Relaxed structures from a DFT study of P at the coincidence interface of Rh(111) with N-terminated WC-type TaN(0001)

They can include metastable forms and reference structures, such as a clean host or a free molecule. Learned potentials proposed many of the starting structures, and made any amorphous part.

A slab (N52PRh96Ta39), relaxed in r2SCAN with the first 42 atoms held:
188
Lattice="10.7495 0 0 -5.3747 9.3093 0 0 0 33.78" pbc="T T F"
Ta 4.554 0.231 13.391
Ta 7.436 0.96 13.391
Ta -0.397 1.681 13.361
Ta 2.486 2.393 13.37
Ta 5.363 3.092 13.391
Ta 8.27 3.801 13.37
Ta 0.41 4.53 13.402
Ta 3.281 5.257 13.361
Ta 6.184 5.95 13.358
Ta -1.655 6.654 13.361
Ta 1.222 7.397 13.37
Ta 4.126 8.129 13.358
Ta -3.707 8.822 13.358
N 9.144 0.483 14.499
N 1.273 1.152 14.492
N 4.922 4.809 14.499
N -2.947 5.472 14.492
N 2.904 6.967 14.492
N 5.784 7.633 14.461
N -2.088 8.299 14.499
N 4.104 1.91 14.599
N 7.043 2.641 14.599
N -0.821 3.291 14.59
N 2.099 4.084 14.59
N -0.048 6.216 14.59
N 0.832 9.04 14.599
Rh 7.085 0.591 16.331
Rh 4.41 0.719 16.331
Rh 3.083 2.949 16.259
Rh 5.859 2.972 16.331
Rh 8.452 3.007 16.259
Rh 0.443 7.636 16.259
Rh 9.723 0.604 16.385
Rh 1.655 0.696 16.383
Rh 0.285 2.982 16.377
Rh 1.813 5.197 16.377
Rh 4.528 5.25 16.385
Rh -0.869 5.412 16.377
Rh 7.215 5.369 16.383
Rh 3.107 7.526 16.383
Rh 5.784 7.633 16.429
Rh -2.273 7.738 16.385
N 9.09 0.481 6.506
N 1.235 1.196 6.505
N 4.129 1.912 6.512
N 7.023 2.63 6.512
N -0.832 3.346 6.51
N 2.061 4.061 6.51
N 4.956 4.776 6.506
N -2.9 5.494 6.505
N -0.005 6.209 6.51
N 2.889 6.925 6.505
N 5.783 7.642 6.499
N -2.072 8.358 6.506
N 0.822 9.074 6.512
Ta 4.545 0.235 7.522
Ta 7.437 0.954 7.522
Ta -0.419 1.671 7.516
Ta 2.474 2.383 7.52
Ta 5.368 3.099 7.522
Ta 8.264 3.819 7.52
Ta 0.408 4.532 7.526
Ta 3.301 5.247 7.517
Ta 6.196 5.965 7.511
Ta -1.657 6.68 7.517
Ta 1.237 7.396 7.52
Ta 4.13 8.114 7.511
Ta -3.725 8.829 7.511
N 9.09 0.477 9.094
N 1.241 1.191 9.093
N 4.134 1.904 9.101
N 7.023 2.618 9.101
N -0.828 3.338 9.1
N 2.061 4.053 9.1
N 4.954 4.764 9.094
N -2.897 5.48 9.093
N -0.003 6.198 9.1
N 2.886 6.918 9.093
N 5.785 7.633 9.087
N -2.065 8.348 9.094
N 0.822 9.067 9.101
Ta 4.545 0.234 10.485
Ta 7.437 0.95 10.485
Ta -0.413 1.668 10.476
Ta 2.48 2.384 10.48
Ta 5.371 3.097 10.485
Ta 8.266 3.811 10.48
Ta 0.41 4.53 10.49
Ta 3.3 5.248 10.476
Ta 6.196 5.959 10.468
Ta -1.657 6.674 10.476
Ta 1.233 7.396 10.48
Ta 4.129 8.114 10.468
Ta -3.721 8.827 10.468
N 9.09 0.48 11.883
N 1.254 1.194 11.875
N 4.136 1.909 11.909
N 7.026 2.614 11.909
N -0.822 3.335 11.899
N 2.061 4.061 11.899
N 4.952 4.764 11.883
N -2.901 5.467 11.876
N -0.01 6.194 11.899
N 2.876 6.93 11.875
N 5.784 7.633 11.864
N -2.064 8.347 11.883
N 0.817 9.068 11.909
Rh 1.729 2.207 18.543
Rh 4.439 2.212 18.528
Rh 7.143 2.193 18.526
Rh -2.257 4.543 18.543
Rh 1.761 6.826 18.548
Rh 0.4 9.17 18.527
Rh -0.958 2.192 18.552
Rh 0.412 4.526 18.569
Rh 3.115 4.507 18.557
Rh 5.816 4.523 18.558
Rh 4.452 6.837 18.571
Rh -3.614 6.871 18.571
Rh -0.925 6.877 18.553
Rh -4.983 9.178 18.571
Rh -2.29 9.209 18.557
Rh 3.081 9.155 18.557
Rh 0.405 1.42 20.742
Rh 3.102 1.416 20.741
Rh 5.786 1.419 20.733
Rh 8.466 1.425 20.733
Rh -0.939 3.749 20.735
Rh 1.752 3.737 20.739
Rh 4.444 3.735 20.733
Rh 7.128 3.743 20.739
Rh -2.273 6.077 20.742
Rh 0.415 6.075 20.739
Rh 3.101 6.069 20.746
Rh -0.926 8.405 20.734
Rh 1.754 8.407 20.739
Rh 5.79 6.068 20.753
Rh -3.616 8.405 20.754
Rh 4.438 8.403 20.753
Rh 1.755 0.645 22.948
Rh 4.443 0.641 22.946
Rh 7.129 0.634 22.943
Rh 9.818 0.64 22.948
Rh 0.418 2.971 22.946
Rh 3.097 2.972 22.94
Rh 5.785 2.969 22.944
Rh 8.48 2.967 22.944
Rh -0.926 5.295 22.946
Rh 4.438 5.298 22.939
Rh 7.133 5.292 22.949
Rh -2.274 7.619 22.946
Rh 0.409 7.616 22.939
Rh 3.097 7.615 22.942
Rh 5.785 7.62 22.949
Rh 1.754 5.294 22.959
Rh -0.944 2.193 25.129
Rh 1.757 2.189 25.127
Rh 4.455 2.193 25.129
Rh 7.13 2.187 25.117
Rh -2.278 4.502 25.129
Rh 0.405 4.513 25.128
Rh 3.104 4.513 25.125
Rh 5.788 4.502 25.127
Rh -3.62 6.837 25.122
Rh -0.936 6.845 25.127
Rh 4.442 6.844 25.125
Rh 1.751 6.852 25.125
Rh -4.967 9.175 25.122
Rh -2.271 9.174 25.121
Rh 0.419 9.179 25.127
Rh 3.087 9.179 25.128
Rh 0.426 1.409 27.281
Rh 3.09 1.413 27.282
Rh 1.757 3.74 27.275
Rh -0.903 3.756 27.278
Rh 4.417 3.756 27.273
Rh -2.269 6.079 27.282
Rh 0.415 6.066 27.276
Rh 3.101 6.067 27.274
Rh 5.785 6.078 27.28
Rh -3.617 8.394 27.27
Rh -0.935 8.385 27.28
Rh 1.758 8.362 27.276
Rh 4.454 8.385 27.28
Rh 5.724 1.375 27.36
Rh 8.543 1.374 27.36
Rh 7.132 3.818 27.361
P 7.134 2.188 28.882

A slab (N52PRh96Ta39), relaxed in r2SCAN with the first 42 atoms held:
188
Lattice="10.7495 0 0 -5.3747 9.3093 0 0 0 33.78" pbc="T T F"
Ta 4.554 0.231 13.391
Ta 7.436 0.96 13.391
Ta -0.397 1.681 13.361
Ta 2.486 2.393 13.37
Ta 5.363 3.092 13.391
Ta 8.27 3.801 13.37
Ta 0.41 4.53 13.402
Ta 3.281 5.257 13.361
Ta 6.184 5.95 13.358
Ta -1.655 6.654 13.361
Ta 1.222 7.397 13.37
Ta 4.126 8.129 13.358
Ta -3.707 8.822 13.358
N 9.144 0.483 14.499
N 1.273 1.152 14.492
N 4.922 4.809 14.499
N -2.947 5.472 14.492
N 2.904 6.967 14.492
N 5.784 7.633 14.461
N -2.088 8.299 14.499
N 4.104 1.91 14.599
N 7.043 2.641 14.599
N -0.821 3.291 14.59
N 2.099 4.084 14.59
N -0.048 6.216 14.59
N 0.832 9.04 14.599
Rh 7.085 0.591 16.331
Rh 4.41 0.719 16.331
Rh 3.083 2.949 16.259
Rh 5.859 2.972 16.331
Rh 8.452 3.007 16.259
Rh 0.443 7.636 16.259
Rh 9.723 0.604 16.385
Rh 1.655 0.696 16.383
Rh 0.285 2.982 16.377
Rh 1.813 5.197 16.377
Rh 4.528 5.25 16.385
Rh -0.869 5.412 16.377
Rh 7.215 5.369 16.383
Rh 3.107 7.526 16.383
Rh 5.784 7.633 16.429
Rh -2.273 7.738 16.385
N 9.09 0.481 6.506
N 1.235 1.196 6.505
N 4.129 1.912 6.512
N 7.023 2.629 6.512
N -0.832 3.346 6.51
N 2.061 4.06 6.511
N 4.956 4.776 6.507
N -2.9 5.493 6.505
N -0.005 6.209 6.511
N 2.889 6.926 6.505
N 5.783 7.641 6.499
N -2.072 8.358 6.506
N 0.822 9.074 6.512
Ta 4.544 0.235 7.523
Ta 7.437 0.954 7.522
Ta -0.419 1.67 7.517
Ta 2.474 2.383 7.52
Ta 5.368 3.099 7.522
Ta 8.264 3.819 7.52
Ta 0.408 4.532 7.526
Ta 3.301 5.247 7.517
Ta 6.196 5.965 7.511
Ta -1.657 6.68 7.517
Ta 1.237 7.396 7.52
Ta 4.129 8.114 7.511
Ta -3.726 8.829 7.511
N 9.09 0.477 9.094
N 1.241 1.191 9.093
N 4.134 1.903 9.101
N 7.023 2.618 9.101
N -0.828 3.338 9.1
N 2.061 4.053 9.1
N 4.954 4.764 9.094
N -2.897 5.48 9.093
N -0.003 6.197 9.1
N 2.886 6.918 9.093
N 5.785 7.633 9.087
N -2.065 8.348 9.094
N 0.822 9.067 9.101
Ta 4.545 0.234 10.485
Ta 7.437 0.95 10.485
Ta -0.413 1.668 10.476
Ta 2.48 2.384 10.48
Ta 5.371 3.097 10.485
Ta 8.266 3.811 10.48
Ta 0.41 4.53 10.49
Ta 3.3 5.248 10.476
Ta 6.196 5.959 10.469
Ta -1.657 6.674 10.476
Ta 1.233 7.396 10.48
Ta 4.129 8.114 10.468
Ta -3.721 8.827 10.468
N 9.09 0.48 11.883
N 1.254 1.195 11.875
N 4.136 1.909 11.909
N 7.026 2.614 11.909
N -0.822 3.335 11.898
N 2.06 4.061 11.899
N 4.952 4.764 11.883
N -2.901 5.467 11.876
N -0.01 6.194 11.899
N 2.876 6.93 11.876
N 5.785 7.633 11.864
N -2.064 8.347 11.883
N 0.817 9.068 11.909
Rh 1.728 2.211 18.547
Rh 4.438 2.215 18.527
Rh 7.142 2.195 18.529
Rh -2.256 4.545 18.541
Rh 1.76 6.831 18.543
Rh 0.399 9.174 18.529
Rh -0.959 2.194 18.552
Rh 0.413 4.527 18.569
Rh 3.113 4.508 18.556
Rh 5.815 4.525 18.556
Rh 4.452 6.839 18.57
Rh -3.614 6.873 18.57
Rh -0.926 6.88 18.551
Rh -4.983 9.182 18.57
Rh -2.291 9.213 18.556
Rh 3.079 9.157 18.559
Rh 0.402 1.422 20.741
Rh 3.105 1.419 20.739
Rh 5.788 1.422 20.738
Rh 8.464 1.429 20.738
Rh 1.752 3.745 20.746
Rh 4.446 3.742 20.732
Rh 7.127 3.749 20.738
Rh -0.942 3.756 20.733
Rh -2.272 6.082 20.74
Rh 0.415 6.084 20.734
Rh 3.1 6.078 20.741
Rh -0.926 8.408 20.732
Rh 1.754 8.412 20.745
Rh 5.789 6.073 20.752
Rh -3.617 8.409 20.752
Rh 4.437 8.407 20.751
Rh 4.44 0.649 22.947
Rh 9.819 0.648 22.948
Rh 1.754 0.65 22.947
Rh 0.419 2.98 22.933
Rh 3.093 2.981 22.929
Rh 5.786 2.975 22.947
Rh 8.477 2.973 22.948
Rh 1.753 5.293 22.933
Rh 4.442 5.303 22.945
Rh 7.132 5.298 22.947
Rh -2.275 7.628 22.944
Rh 0.408 7.625 22.948
Rh 3.097 7.625 22.95
Rh 5.785 7.63 22.948
Rh 7.128 0.645 22.961
Rh -0.931 5.3 22.95
Rh -0.929 2.199 25.108
Rh 1.756 2.201 25.125
Rh 4.439 2.201 25.107
Rh 7.128 2.188 25.14
Rh -2.279 4.514 25.128
Rh 0.411 4.524 25.126
Rh 3.096 4.525 25.124
Rh 5.785 4.515 25.125
Rh 1.751 6.849 25.108
Rh -3.62 6.851 25.118
Rh -0.929 6.857 25.127
Rh 4.433 6.857 25.127
Rh -4.971 9.184 25.127
Rh -2.269 9.184 25.126
Rh 0.416 9.184 25.142
Rh 3.088 9.185 25.14
Rh 0.408 1.422 27.273
Rh 3.104 1.425 27.272
Rh -0.931 3.746 27.274
Rh 1.756 3.749 27.275
Rh 4.443 3.744 27.271
Rh 7.132 3.791 27.287
Rh -2.271 6.075 27.273
Rh 0.417 6.078 27.273
Rh 3.097 6.079 27.274
Rh 5.786 6.076 27.271
Rh -3.618 8.406 27.271
Rh -0.965 8.383 27.285
Rh 4.48 8.382 27.284
Rh 5.76 1.438 27.385
Rh 8.505 1.438 27.385
Rh 1.757 8.369 27.387
P 7.132 0.647 28.962

A slab (N52PRh95Ta39), relaxed in r2SCAN with the first 42 atoms held:
187
Lattice="10.7495 0 0 -5.3747 9.3093 0 0 0 33.78" pbc="T T F"
Ta 4.554 0.231 13.391
Ta 7.436 0.96 13.391
Ta -0.397 1.681 13.361
Ta 2.486 2.393 13.37
Ta 5.363 3.092 13.391
Ta 8.27 3.801 13.37
Ta 0.41 4.53 13.402
Ta 3.281 5.257 13.361
Ta 6.184 5.95 13.358
Ta -1.655 6.654 13.361
Ta 1.222 7.397 13.37
Ta 4.126 8.129 13.358
Ta -3.707 8.822 13.358
N 9.144 0.483 14.499
N 1.273 1.152 14.492
N 4.922 4.809 14.499
N -2.947 5.472 14.492
N 2.904 6.967 14.492
N 5.784 7.633 14.461
N -2.088 8.299 14.499
N 4.104 1.91 14.599
N 7.043 2.641 14.599
N -0.821 3.291 14.59
N 2.099 4.084 14.59
N -0.048 6.216 14.59
N 0.832 9.04 14.599
Rh 7.085 0.591 16.331
Rh 4.41 0.719 16.331
Rh 3.083 2.949 16.259
Rh 5.859 2.972 16.331
Rh 8.452 3.007 16.259
Rh 0.443 7.636 16.259
Rh 9.723 0.604 16.385
Rh 1.655 0.696 16.383
Rh 0.285 2.982 16.377
Rh 1.813 5.197 16.377
Rh 4.528 5.25 16.385
Rh -0.869 5.412 16.377
Rh 7.215 5.369 16.383
Rh 3.107 7.526 16.383
Rh 5.784 7.633 16.429
Rh -2.273 7.738 16.385
N 9.09 0.481 6.506
N 1.235 1.196 6.505
N 4.129 1.912 6.512
N 7.023 2.629 6.512
N -0.832 3.346 6.51
N 2.061 4.061 6.511
N 4.956 4.776 6.506
N -2.9 5.494 6.505
N -0.004 6.209 6.511
N 2.889 6.926 6.505
N 5.783 7.641 6.499
N -2.072 8.358 6.506
N 0.822 9.074 6.512
Ta 4.544 0.235 7.522
Ta 7.437 0.954 7.522
Ta -0.419 1.67 7.517
Ta 2.474 2.383 7.52
Ta 5.368 3.099 7.523
Ta 8.264 3.819 7.52
Ta 0.408 4.532 7.526
Ta 3.301 5.247 7.517
Ta 6.196 5.965 7.511
Ta -1.657 6.68 7.517
Ta 1.237 7.396 7.52
Ta 4.13 8.114 7.511
Ta -3.725 8.829 7.511
N 9.09 0.477 9.094
N 1.241 1.191 9.093
N 4.134 1.904 9.101
N 7.023 2.618 9.101
N -0.828 3.338 9.1
N 2.061 4.053 9.1
N 4.954 4.764 9.094
N -2.897 5.48 9.093
N -0.003 6.197 9.1
N 2.886 6.918 9.093
N 5.785 7.633 9.087
N -2.065 8.348 9.094
N 0.822 9.067 9.101
Ta 4.545 0.234 10.485
Ta 7.437 0.95 10.485
Ta -0.413 1.668 10.476
Ta 2.48 2.384 10.48
Ta 5.371 3.097 10.485
Ta 8.265 3.811 10.48
Ta 0.41 4.53 10.49
Ta 3.3 5.248 10.476
Ta 6.196 5.959 10.468
Ta -1.657 6.674 10.476
Ta 1.233 7.396 10.48
Ta 4.129 8.114 10.468
Ta -3.721 8.827 10.468
N 9.09 0.48 11.883
N 1.254 1.194 11.875
N 4.136 1.909 11.909
N 7.026 2.614 11.909
N -0.822 3.335 11.899
N 2.06 4.061 11.899
N 4.952 4.764 11.883
N -2.902 5.467 11.876
N -0.01 6.194 11.899
N 2.876 6.93 11.876
N 5.784 7.633 11.864
N -2.064 8.347 11.883
N 0.817 9.068 11.909
Rh 1.727 2.209 18.545
Rh 4.438 2.216 18.526
Rh 7.141 2.198 18.526
Rh -2.259 4.547 18.543
Rh 1.759 6.83 18.542
Rh 0.399 9.174 18.525
Rh -0.958 2.195 18.553
Rh 0.41 4.528 18.562
Rh 3.115 4.51 18.552
Rh 5.814 4.528 18.569
Rh 4.452 6.841 18.57
Rh -3.615 6.874 18.571
Rh -0.927 6.881 18.552
Rh -4.984 9.183 18.573
Rh -2.291 9.213 18.557
Rh 3.079 9.158 18.556
Rh 0.405 1.428 20.748
Rh 3.099 1.422 20.741
Rh 5.785 1.422 20.73
Rh 8.467 1.429 20.734
Rh 1.749 3.747 20.735
Rh 4.44 3.743 20.734
Rh 7.127 3.749 20.739
Rh -0.935 3.757 20.735
Rh -2.27 6.084 20.739
Rh 0.417 6.08 20.733
Rh 3.095 6.076 20.739
Rh -0.924 8.409 20.732
Rh 1.753 8.41 20.738
Rh 5.787 6.074 20.753
Rh -3.616 8.415 20.753
Rh 4.434 8.411 20.753
Rh 7.129 0.649 22.943
Rh 9.817 0.649 22.947
Rh 1.753 0.652 22.949
Rh 4.44 0.652 22.942
Rh 3.111 2.986 22.922
Rh 5.787 2.976 22.949
Rh 8.462 2.982 22.922
Rh -0.934 5.299 22.95
Rh 1.753 5.301 22.949
Rh 4.44 5.304 22.949
Rh -2.279 7.628 22.943
Rh 0.408 7.629 22.944
Rh 3.098 7.628 22.945
Rh 5.786 7.614 22.927
Rh 0.411 2.979 22.953
Rh 7.132 5.302 22.952
Rh -0.928 2.196 25.142
Rh 1.753 2.199 25.141
Rh 4.437 2.202 25.121
Rh 7.135 2.2 25.121
Rh -2.276 4.518 25.122
Rh 0.411 4.537 25.126
Rh 3.098 4.52 25.121
Rh 5.785 4.525 25.138
Rh -3.624 6.858 25.121
Rh -0.937 6.854 25.126
Rh 1.755 6.853 25.126
Rh 4.445 6.859 25.12
Rh -4.963 9.19 25.141
Rh -2.267 9.178 25.122
Rh 0.409 9.185 25.125
Rh 3.087 9.176 25.121
P 0.396 1.428 27.034
Rh 3.099 1.417 27.29
Rh 5.786 1.422 27.282
Rh 8.477 1.415 27.292
Rh 4.434 3.745 27.278
Rh 7.142 3.746 27.278
Rh -0.925 3.758 27.293
Rh 1.75 3.755 27.294
Rh -2.274 6.08 27.282
Rh 0.413 6.077 27.284
Rh 3.099 6.079 27.281
Rh 5.788 6.09 27.277
Rh -3.61 8.406 27.29
Rh -0.93 8.404 27.281
Rh 1.758 8.406 27.282
Rh 4.439 8.408 27.29

A slab (N52PRh96Ta39), relaxed in r2SCAN with the first 42 atoms held:
188
Lattice="10.7495 0 0 -5.3747 9.3093 0 0 0 33.78" pbc="T T F"
Ta 4.554 0.231 13.391
Ta 7.436 0.96 13.391
Ta -0.397 1.681 13.361
Ta 2.486 2.393 13.37
Ta 5.363 3.092 13.391
Ta 8.27 3.801 13.37
Ta 0.41 4.53 13.402
Ta 3.281 5.257 13.361
Ta 6.184 5.95 13.358
Ta -1.655 6.654 13.361
Ta 1.222 7.397 13.37
Ta 4.126 8.129 13.358
Ta -3.707 8.822 13.358
N 9.144 0.483 14.499
N 1.273 1.152 14.492
N 4.922 4.809 14.499
N -2.947 5.472 14.492
N 2.904 6.967 14.492
N 5.784 7.633 14.461
N -2.088 8.299 14.499
N 4.104 1.91 14.599
N 7.043 2.641 14.599
N -0.821 3.291 14.59
N 2.099 4.084 14.59
N -0.048 6.216 14.59
N 0.832 9.04 14.599
Rh 7.085 0.591 16.331
Rh 4.41 0.719 16.331
Rh 3.083 2.949 16.259
Rh 5.859 2.972 16.331
Rh 8.452 3.007 16.259
Rh 0.443 7.636 16.259
Rh 9.723 0.604 16.385
Rh 1.655 0.696 16.383
Rh 0.285 2.982 16.377
Rh 1.813 5.197 16.377
Rh 4.528 5.25 16.385
Rh -0.869 5.412 16.377
Rh 7.215 5.369 16.383
Rh 3.107 7.526 16.383
Rh 5.784 7.633 16.429
Rh -2.273 7.738 16.385
P 6.611 4.287 5.433
N 6.968 2.859 6.374
N 5.193 4.695 6.369
N 7.671 5.315 6.368
N 9.074 0.546 6.477
N 1.235 1.19 6.485
N 4.137 1.888 6.526
N -0.821 3.355 6.525
N 2.133 4.032 6.482
N -0.03 6.181 6.5
N 2.922 6.909 6.494
N 5.765 7.635 6.515
N -2.123 8.301 6.479
N 0.817 9.1 6.5
Ta 4.537 0.173 7.491
Ta 7.415 0.974 7.546
Ta -0.417 1.665 7.5
Ta 2.472 2.381 7.502
Ta 0.467 4.553 7.493
Ta 3.332 5.256 7.541
Ta -1.667 6.647 7.542
Ta 1.238 7.393 7.514
Ta 4.083 8.152 7.479
Ta -3.722 8.829 7.494
Ta 5.311 3.032 7.614
Ta 8.35 3.795 7.612
Ta 6.17 6.048 7.605
N 9.075 0.462 9.083
N 1.241 1.191 9.089
N 4.131 1.911 9.124
N 7.027 2.599 9.074
N -0.833 3.333 9.122
N 2.057 4.075 9.09
N 4.936 4.775 9.066
N -2.881 5.495 9.066
N -0.007 6.213 9.097
N 2.875 6.907 9.091
N 5.793 7.633 9.111
N -2.045 8.341 9.085
N 0.837 9.064 9.097
Ta 4.549 0.234 10.481
Ta 7.438 0.945 10.481
Ta -0.414 1.665 10.473
Ta 2.478 2.386 10.478
Ta 5.371 3.099 10.492
Ta 8.264 3.81 10.488
Ta 0.408 4.533 10.486
Ta 3.295 5.251 10.472
Ta 6.197 5.958 10.477
Ta -1.653 6.677 10.473
Ta 1.233 7.396 10.478
Ta 4.127 8.111 10.464
Ta -3.718 8.828 10.467
N 9.09 0.479 11.88
N 1.254 1.195 11.873
N 4.134 1.909 11.909
N 7.026 2.614 11.911
N -0.82 3.333 11.899
N 2.06 4.062 11.896
N 4.951 4.764 11.885
N -2.901 5.467 11.878
N -0.01 6.193 11.898
N 2.878 6.93 11.875
N 5.785 7.636 11.865
N -2.063 8.348 11.88
N 0.816 9.07 11.909
Rh 1.728 2.21 18.544
Rh 4.438 2.217 18.527
Rh 7.142 2.198 18.527
Rh -2.258 4.548 18.544
Rh 1.76 6.831 18.543
Rh 0.4 9.174 18.527
Rh -0.959 2.197 18.552
Rh 0.41 4.529 18.564
Rh 3.115 4.511 18.553
Rh 5.816 4.527 18.558
Rh 4.452 6.842 18.572
Rh -3.614 6.875 18.572
Rh -0.927 6.881 18.553
Rh -4.983 9.182 18.572
Rh -2.29 9.213 18.558
Rh 3.08 9.159 18.558
Rh 0.405 1.429 20.743
Rh 3.1 1.426 20.74
Rh 5.785 1.426 20.733
Rh 8.465 1.432 20.734
Rh 1.751 3.747 20.735
Rh 4.439 3.745 20.734
Rh -0.938 3.759 20.735
Rh 7.126 3.751 20.74
Rh -2.272 6.084 20.742
Rh 0.417 6.081 20.735
Rh 3.098 6.075 20.742
Rh -0.925 8.411 20.734
Rh 1.753 8.411 20.74
Rh 5.787 6.075 20.753
Rh -3.618 8.413 20.754
Rh 4.435 8.409 20.753
Rh 7.128 0.648 22.944
Rh 1.754 0.654 22.948
Rh 4.44 0.652 22.944
Rh 9.818 0.651 22.945
Rh 3.099 2.981 22.945
Rh 5.788 2.978 22.944
Rh 8.475 2.975 22.945
Rh 4.441 5.306 22.945
Rh 7.132 5.304 22.947
Rh -2.277 7.631 22.945
Rh 0.408 7.631 22.945
Rh 3.096 7.63 22.947
Rh 5.786 7.633 22.949
Rh 0.412 2.98 22.951
Rh -0.932 5.303 22.951
Rh 1.752 5.305 22.951
Rh -0.935 2.201 25.127
Rh 1.755 2.204 25.127
Rh 4.441 2.203 25.125
Rh 7.127 2.2 25.125
Rh -2.279 4.527 25.126
Rh 0.409 4.53 25.128
Rh 3.097 4.53 25.126
Rh 5.784 4.528 25.125
Rh -3.621 6.855 25.125
Rh -0.936 6.858 25.126
Rh 1.75 6.858 25.126
Rh 4.438 6.857 25.125
Rh -4.965 9.186 25.126
Rh -2.277 9.185 25.125
Rh 0.407 9.185 25.125
Rh 3.095 9.185 25.125
Rh 0.413 1.427 27.279
Rh 3.099 1.428 27.278
Rh 5.788 1.427 27.278
Rh 8.475 1.428 27.278
Rh -0.931 3.756 27.28
Rh 1.755 3.755 27.28
Rh 4.443 3.755 27.278
Rh 7.132 3.755 27.278
Rh -2.275 6.082 27.279
Rh 0.414 6.081 27.28
Rh 3.101 6.082 27.279
Rh 5.788 6.083 27.277
Rh -3.619 8.409 27.277
Rh -0.93 8.409 27.278
Rh 1.757 8.408 27.278
Rh 4.445 8.409 27.277
